Relaxed structures from a DFT study of CH3C(CH2)(CH3)NH2 adsorbed on Mo(110)

They can include metastable forms and reference structures, such as a clean host or a free molecule. Learned potentials proposed many of the starting structures, and made any amorphous part.

A slab (C4H10Mo64N), relaxed in rev-vdW-DF2 with the first 32 atoms held:
79
Lattice="10.9074 0 0 -3.6358 10.2836 0 0 0 25" pbc="T T F"
Mo 0 0 6
Mo 2.727 0 6
Mo 5.454 0 6
Mo 8.181 0 6
Mo -0.909 2.571 6
Mo 1.818 2.571 6
Mo 4.545 2.571 6
Mo 7.272 2.571 6
Mo -1.818 5.142 6
Mo 0.909 5.142 6
Mo 3.636 5.142 6
Mo 6.363 5.142 6
Mo -2.727 7.713 6
Mo 0 7.713 6
Mo 2.727 7.713 6
Mo 5.454 7.713 6
Mo 0.909 1.285 8.226
Mo 3.636 1.285 8.226
Mo 6.363 1.285 8.226
Mo 9.089 1.285 8.226
Mo 0 3.856 8.226
Mo 2.727 3.856 8.226
Mo 5.454 3.856 8.226
Mo 8.181 3.856 8.226
Mo -0.909 6.427 8.226
Mo 1.818 6.427 8.226
Mo 4.545 6.427 8.226
Mo 7.272 6.427 8.226
Mo -1.818 8.998 8.226
Mo 0.909 8.998 8.226
Mo 3.636 8.998 8.226
Mo 6.363 8.998 8.226
Mo 1.831 2.579 10.444
Mo 5.451 7.697 10.444
Mo 2.726 0.009 10.465
Mo 5.453 0.001 10.46
Mo 10.895 0.009 10.466
Mo -0.901 2.559 10.475
Mo 4.542 2.575 10.455
Mo 7.283 2.562 10.463
Mo -1.818 5.142 10.46
Mo 0.906 5.141 10.465
Mo 3.634 5.143 10.464
Mo 6.358 5.143 10.455
Mo 0 7.713 10.456
Mo 2.727 7.716 10.466
Mo 8.173 7.711 10.465
Mo 4.559 10.28 10.474
Mo 0.887 1.274 12.638
Mo 3.612 1.28 12.605
Mo 6.328 1.279 12.559
Mo 2.734 3.843 12.605
Mo 0.006 3.876 12.587
Mo 5.446 3.861 12.601
Mo 8.175 3.893 12.559
Mo -0.903 6.426 12.618
Mo 1.816 6.429 12.599
Mo 4.56 6.424 12.605
Mo 7.269 6.452 12.605
Mo -1.743 8.945 12.578
Mo 0.913 8.993 12.617
Mo 3.62 8.987 12.587
Mo 6.367 9.023 12.636
Mo 9.104 1.277 12.767
C 10.41 0.348 14.429
H 0.587 0.655 14.623
H 6.849 9.507 14.623
N 8.469 1.753 14.911
H 7.53 1.431 15.177
H 8.523 2.749 15.16
C 9.554 0.949 15.587
H -0.057 2.675 15.836
H 4.663 9.467 15.767
C 5.266 10.128 16.413
C -0.515 1.885 16.454
H 0.295 1.324 16.943
H 6.036 9.513 16.9
H 8.252 0.271 17.194
H 9.774 2.355 17.235

A slab (C4H10Mo64N), relaxed in rev-vdW-DF2 with the first 32 atoms held:
79
Lattice="10.9074 0 0 -3.6358 10.2836 0 0 0 25" pbc="T T F"
Mo 0 0 6
Mo 2.727 0 6
Mo 5.454 0 6
Mo 8.181 0 6
Mo -0.909 2.571 6
Mo 1.818 2.571 6
Mo 4.545 2.571 6
Mo 7.272 2.571 6
Mo -1.818 5.142 6
Mo 0.909 5.142 6
Mo 3.636 5.142 6
Mo 6.363 5.142 6
Mo -2.727 7.713 6
Mo 0 7.713 6
Mo 2.727 7.713 6
Mo 5.454 7.713 6
Mo 0.909 1.285 8.226
Mo 3.636 1.285 8.226
Mo 6.363 1.285 8.226
Mo 9.089 1.285 8.226
Mo 0 3.856 8.226
Mo 2.727 3.856 8.226
Mo 5.454 3.856 8.226
Mo 8.181 3.856 8.226
Mo -0.909 6.427 8.226
Mo 1.818 6.427 8.226
Mo 4.545 6.427 8.226
Mo 7.272 6.427 8.226
Mo -1.818 8.998 8.226
Mo 0.909 8.998 8.226
Mo 3.636 8.998 8.226
Mo 6.363 8.998 8.226
Mo 2.733 7.723 10.447
Mo -0.909 10.28 10.447
Mo 0.002 -0.001 10.468
Mo 5.455 0.005 10.456
Mo 8.181 0.001 10.467
Mo 1.814 2.578 10.475
Mo 4.536 2.582 10.464
Mo 7.272 2.572 10.461
Mo 9.988 2.57 10.458
Mo -1.815 5.132 10.464
Mo 0.92 5.133 10.475
Mo 6.361 5.139 10.458
Mo 3.631 5.154 10.463
Mo -2.726 7.71 10.456
Mo 0.014 7.705 10.458
Mo 5.456 7.713 10.465
Mo 0.906 1.228 12.564
Mo 3.629 1.272 12.589
Mo 6.365 1.286 12.601
Mo 9.074 1.292 12.61
Mo 5.43 3.86 12.592
Mo 8.2 3.853 12.604
Mo -0.946 6.438 12.574
Mo 4.552 6.427 12.589
Mo 7.266 6.42 12.602
Mo -1.807 8.974 12.609
Mo 0.905 9.018 12.575
Mo 3.647 9.016 12.598
Mo 6.356 8.991 12.603
Mo 2.684 3.814 12.687
Mo -0.004 3.892 12.66
Mo 1.834 6.447 12.678
C 1.467 3.9 14.624
H 0.335 3.724 14.683
N 1.611 6.378 14.939
H 1.833 2.959 15.079
H 0.664 6.745 15.103
H 3.922 5.04 15.295
H 2.251 7.064 15.357
C 1.765 5.042 15.623
C 3.206 4.944 16.128
H -0.249 5.098 16.459
H 3.376 3.969 16.607
C 0.791 4.99 16.809
H 3.415 5.732 16.869
H 0.874 4.025 17.329
H 1.002 5.791 17.535

A slab (C4H10Mo64N), relaxed in rev-vdW-DF2 with the first 32 atoms held:
79
Lattice="10.9074 0 0 -3.6358 10.2836 0 0 0 25" pbc="T T F"
Mo 0 0 6
Mo 2.727 0 6
Mo 5.454 0 6
Mo 8.181 0 6
Mo -0.909 2.571 6
Mo 1.818 2.571 6
Mo 4.545 2.571 6
Mo 7.272 2.571 6
Mo -1.818 5.142 6
Mo 0.909 5.142 6
Mo 3.636 5.142 6
Mo 6.363 5.142 6
Mo -2.727 7.713 6
Mo 0 7.713 6
Mo 2.727 7.713 6
Mo 5.454 7.713 6
Mo 0.909 1.285 8.226
Mo 3.636 1.285 8.226
Mo 6.363 1.285 8.226
Mo 9.089 1.285 8.226
Mo 0 3.856 8.226
Mo 2.727 3.856 8.226
Mo 5.454 3.856 8.226
Mo 8.181 3.856 8.226
Mo -0.909 6.427 8.226
Mo 1.818 6.427 8.226
Mo 4.545 6.427 8.226
Mo 7.272 6.427 8.226
Mo -1.818 8.998 8.226
Mo 0.909 8.998 8.226
Mo 3.636 8.998 8.226
Mo 6.363 8.998 8.226
Mo 2.728 7.71 10.449
Mo 0 0.002 10.461
Mo 5.444 0.008 10.475
Mo 8.173 0.01 10.463
Mo 1.822 2.559 10.465
Mo 4.549 2.563 10.475
Mo 7.261 2.583 10.469
Mo 9.995 2.567 10.457
Mo -1.815 5.144 10.463
Mo 0.911 5.139 10.458
Mo 3.648 5.131 10.458
Mo 6.366 5.153 10.451
Mo 0.003 7.712 10.466
Mo 5.454 7.717 10.457
Mo 8.179 7.711 10.465
Mo -0.925 10.278 10.451
Mo 6.339 1.224 12.649
Mo 0.93 1.282 12.596
Mo 9.063 1.291 12.603
Mo -0.004 3.852 12.599
Mo 2.718 3.86 12.589
Mo 8.21 3.857 12.579
Mo -0.916 6.422 12.606
Mo 1.825 6.412 12.601
Mo 4.545 6.444 12.588
Mo 7.289 6.441 12.597
Mo 0.9 8.948 12.568
Mo -1.828 9.009 12.605
Mo 3.639 8.97 12.595
Mo 6.362 9.004 12.598
Mo 3.655 1.308 12.68
Mo 5.434 3.905 12.679
C 4.963 1.273 14.618
H 6.027 0.858 14.683
N 5.566 3.658 14.939
H 4.417 0.431 15.086
H 2.905 3.171 15.061
H 6.581 3.609 15.101
H 5.254 4.527 15.389
C 4.91 2.47 15.592
C 3.477 2.853 15.953
H 2.947 1.99 16.382
H 6.733 1.882 16.642
H 3.46 3.676 16.686
C 5.686 2.136 16.877
H 5.234 1.272 17.384
H 5.681 2.986 17.577

A slab (C4H10Mo64N), relaxed in rev-vdW-DF2 with the first 32 atoms held:
79
Lattice="10.9074 0 0 -3.6358 10.2836 0 0 0 25" pbc="T T F"
Mo 0 0 6
Mo 2.727 0 6
Mo 5.454 0 6
Mo 8.181 0 6
Mo -0.909 2.571 6
Mo 1.818 2.571 6
Mo 4.545 2.571 6
Mo 7.272 2.571 6
Mo -1.818 5.142 6
Mo 0.909 5.142 6
Mo 3.636 5.142 6
Mo 6.363 5.142 6
Mo -2.727 7.713 6
Mo 0 7.713 6
Mo 2.727 7.713 6
Mo 5.454 7.713 6
Mo 0.909 1.285 8.226
Mo 3.636 1.285 8.226
Mo 6.363 1.285 8.226
Mo 9.089 1.285 8.226
Mo 0 3.856 8.226
Mo 2.727 3.856 8.226
Mo 5.454 3.856 8.226
Mo 8.181 3.856 8.226
Mo -0.909 6.427 8.226
Mo 1.818 6.427 8.226
Mo 4.545 6.427 8.226
Mo 7.272 6.427 8.226
Mo -1.818 8.998 8.226
Mo 0.909 8.998 8.226
Mo 3.636 8.998 8.226
Mo 6.363 8.998 8.226
Mo 4.558 2.578 10.444
Mo 8.178 7.697 10.443
Mo 2.715 0.009 10.466
Mo 5.453 0.008 10.465
Mo 8.18 0.001 10.461
Mo -0.897 2.562 10.463
Mo 1.826 2.558 10.475
Mo 7.269 2.575 10.455
Mo 0.908 5.142 10.46
Mo 3.633 5.14 10.466
Mo 6.361 5.143 10.464
Mo 9.085 5.143 10.455
Mo -0.008 7.711 10.464
Mo 2.726 7.713 10.456
Mo 5.454 7.715 10.466
Mo -3.622 10.279 10.474
Mo 3.613 1.274 12.639
Mo 6.338 1.28 12.605
Mo 9.056 1.279 12.56
Mo 5.461 3.843 12.606
Mo -0.006 3.893 12.559
Mo 2.733 3.875 12.587
Mo 8.173 3.861 12.601
Mo 1.824 6.426 12.618
Mo 4.543 6.428 12.599
Mo 7.287 6.424 12.605
Mo -0.912 6.452 12.605
Mo 0.985 8.945 12.578
Mo -1.812 9.021 12.634
Mo 3.64 8.993 12.617
Mo 6.347 8.987 12.587
Mo 0.922 1.275 12.768
C 2.226 0.34 14.43
H 3.307 0.656 14.627
H -1.326 9.499 14.621
N 0.294 1.757 14.913
H 10.256 1.459 15.181
H 0.373 2.751 15.16
C 1.362 0.93 15.588
H 7.357 9.459 15.716
H 2.673 2.636 15.892
C -2.951 10.101 16.383
C 2.198 1.838 16.486
H -2.194 9.468 16.869
H 2.995 1.258 16.973
H 0.029 0.236 17.162
H 1.574 2.298 17.268

A slab (C4H10Mo64N), relaxed in rev-vdW-DF2 with the first 32 atoms held:
79
Lattice="10.9074 0 0 -3.6358 10.2836 0 0 0 25" pbc="T T F"
Mo 0 0 6
Mo 2.727 0 6
Mo 5.454 0 6
Mo 8.181 0 6
Mo -0.909 2.571 6
Mo 1.818 2.571 6
Mo 4.545 2.571 6
Mo 7.272 2.571 6
Mo -1.818 5.142 6
Mo 0.909 5.142 6
Mo 3.636 5.142 6
Mo 6.363 5.142 6
Mo -2.727 7.713 6
Mo 0 7.713 6
Mo 2.727 7.713 6
Mo 5.454 7.713 6
Mo 0.909 1.285 8.226
Mo 3.636 1.285 8.226
Mo 6.363 1.285 8.226
Mo 9.089 1.285 8.226
Mo 0 3.856 8.226
Mo 2.727 3.856 8.226
Mo 5.454 3.856 8.226
Mo 8.181 3.856 8.226
Mo -0.909 6.427 8.226
Mo 1.818 6.427 8.226
Mo 4.545 6.427 8.226
Mo 7.272 6.427 8.226
Mo -1.818 8.998 8.226
Mo 0.909 8.998 8.226
Mo 3.636 8.998 8.226
Mo 6.363 8.998 8.226
Mo 4.542 2.57 10.447
Mo 0.916 5.151 10.447
Mo 2.724 0 10.456
Mo 5.452 0.002 10.468
Mo 10.897 0 10.464
Mo 1.806 2.582 10.458
Mo 7.279 2.57 10.475
Mo 9.986 2.579 10.476
Mo -1.805 5.142 10.463
Mo 3.639 5.145 10.456
Mo 6.375 5.138 10.463
Mo 0 7.715 10.465
Mo 2.728 7.714 10.467
Mo 5.454 7.713 10.461
Mo 8.179 7.711 10.458
Mo 4.547 10.274 10.458
Mo 0.931 1.255 12.574
Mo 3.61 1.288 12.609
Mo 6.309 1.263 12.564
Mo 5.443 3.845 12.589
Mo 2.746 3.859 12.575
Mo -0.911 6.435 12.589
Mo 1.831 6.444 12.598
Mo 4.545 6.43 12.601
Mo 7.282 6.406 12.591
Mo -1.823 8.991 12.602
Mo 0.904 8.99 12.603
Mo 3.647 8.986 12.61
Mo 6.353 9.015 12.604
Mo 9.124 1.294 12.66
Mo 8.154 3.802 12.686
Mo 0.014 3.878 12.678
C 8.639 2.687 14.624
H 8.857 1.562 14.685
N 0.019 3.647 14.94
H 7.63 2.714 15.079
H 0.675 2.872 15.104
H 8.899 5.388 15.279
H 0.458 4.476 15.36
C 9.614 3.354 15.623
C 9.041 4.684 16.117
H 10.331 1.479 16.475
H 8.062 4.524 16.59
C 9.883 2.427 16.816
H -1.196 5.147 16.859
H 8.943 2.19 17.335
H -0.341 2.897 17.541
